Relaxed surfaces of ZnMg3O4 (R-3m)

Miller indices refer to the conventional cell with roughly a = 3.0 Å, c = 29.2 Å. A slab's termination, or an adsorbate's site, needn't be the most stable one. Unless it was free, the lattice is the bulk crystal's, which may come from another functional.

A (01-18) slab (15 Mg, 20 O and 5 Zn atoms), relaxed in r2SCAN+rVV10:
40
Lattice="2.9796 0 0 0 11.9035 0 0 0 22.7873" pbc="T T F"
O 0 2.95 7.127
Mg 1.49 1.465 7.194
Zn 1.49 4.451 7.194
O 0 5.949 7.169
Mg 1.49 7.429 7.206
O 0 8.907 7.169
Mg 1.49 10.395 7.21
O 0 11.883 7.163
O 1.49 1.437 9.263
Zn 0 2.96 9.273
O 1.49 4.475 9.316
Mg 0 5.933 9.284
O 1.49 7.418 9.29
Mg 0 8.904 9.289
O 1.49 10.389 9.29
Mg 0 11.877 9.283
Zn 1.49 1.462 11.394
O 0 2.98 11.415
Mg 1.49 4.444 11.396
O 0 5.931 11.397
Mg 1.49 7.414 11.394
O 0 8.896 11.39
Mg 1.49 10.383 11.391
O 0 11.848 11.372
O 1.49 1.487 13.524
Mg 0 2.951 13.505
O 1.49 4.439 13.497
Mg 0 5.924 13.499
O 1.49 7.41 13.497
Mg 0 8.894 13.504
O 1.49 10.352 13.471
Zn 0 11.868 13.514
Mg 1.49 1.459 15.593
O 0 2.945 15.625
Mg 1.49 4.433 15.577
O 0 5.921 15.619
Mg 1.49 7.399 15.581
O 0 8.879 15.619
Zn 1.49 10.376 15.593
O 0 11.877 15.661

A (0 1 -1 11) slab (36 Mg, 48 O and 12 Zn atoms), relaxed in r2SCAN+rVV10:
96
Lattice="5.9591 0 0 1.4898 13.5596 0 0 0 25.4104" pbc="T T F"
Zn 5.959 0.526 7.249
O 1.438 1.715 7.383
O 4.521 1.714 7.382
Mg 2.98 2.964 7.593
Mg 5.959 3.131 7.672
O 1.496 4.508 7.864
O 4.462 4.506 7.864
Mg 2.98 5.905 8.125
Mg 5.958 5.934 8.132
O 1.489 7.386 8.314
O 4.469 7.383 8.313
Mg 2.977 8.812 8.565
Mg 5.961 8.818 8.567
O 1.49 10.296 8.721
O 4.468 10.265 8.721
Zn 3.018 11.712 9.032
Zn 5.92 11.713 9.032
O 1.49 13.197 9.051
O 4.47 13.171 9.282
Mg 1.552 1.149 9.387
Mg 4.407 1.15 9.386
O 2.98 2.621 9.7
O 5.959 2.628 9.72
Mg 1.495 4.088 9.933
Mg 4.464 4.087 9.935
O 2.98 5.56 10.187
O 5.959 5.563 10.184
Mg 1.491 7.02 10.402
Mg 4.468 7.019 10.401
O 2.979 8.47 10.609
O 5.959 8.471 10.609
Zn 1.49 9.964 10.854
Zn 4.469 9.956 10.865
O 2.965 11.461 11.118
O 5.974 11.461 11.116
Mg 1.491 12.916 11.331
Mg 4.468 12.908 11.319
O 1.48 0.805 11.523
O 4.478 0.807 11.526
Mg 2.979 2.275 11.77
Mg 5.96 2.275 11.754
O 1.493 3.741 12.013
O 4.466 3.742 12.017
Mg 2.978 5.209 12.242
Mg 5.96 5.207 12.239
O 1.489 6.662 12.453
O 4.469 6.659 12.459
Zn 2.976 8.158 12.706
Zn 5.963 8.158 12.705
O 1.49 9.654 12.957
O 4.469 9.657 12.951
Mg 2.978 11.109 13.172
Mg 5.961 11.107 13.168
O 1.487 12.575 13.397
O 4.472 12.574 13.393
Mg 4.47 0.482 13.641
Mg 1.489 0.482 13.657
O 2.971 1.95 13.884
O 5.968 1.952 13.888
Mg 1.489 3.401 14.079
Mg 4.47 3.408 14.091
O 2.965 4.855 14.294
O 5.974 4.856 14.293
Zn 4.47 6.36 14.546
Zn 1.489 6.352 14.557
O 2.98 7.845 14.801
O 5.959 7.846 14.801
Mg 1.489 9.297 15.008
Mg 4.471 9.297 15.009
O 2.98 10.753 15.227
O 5.959 10.756 15.224
Mg 1.485 12.228 15.477
Mg 4.474 12.229 15.475
O 1.49 0.129 15.69
O 4.469 0.136 15.71
Mg 3.042 1.607 16.025
Mg 5.897 1.607 16.023
O 4.469 3.145 16.128
O 1.49 3.119 16.359
Zn 3.019 4.603 16.378
Zn 5.92 4.604 16.378
O 1.49 6.02 16.69
O 4.471 6.051 16.689
Mg 2.977 7.499 16.844
Mg 5.962 7.504 16.846
O 1.49 8.93 17.097
O 4.47 8.933 17.097
Mg 2.981 10.383 17.279
Mg 5.958 10.412 17.285
O 1.484 11.809 17.547
O 4.476 11.81 17.546
Mg 2.98 13.185 17.738
Mg 5.959 13.352 17.817
O 2.928 1.043 18.028
O 6.011 1.042 18.027
Zn 1.489 2.23 18.162
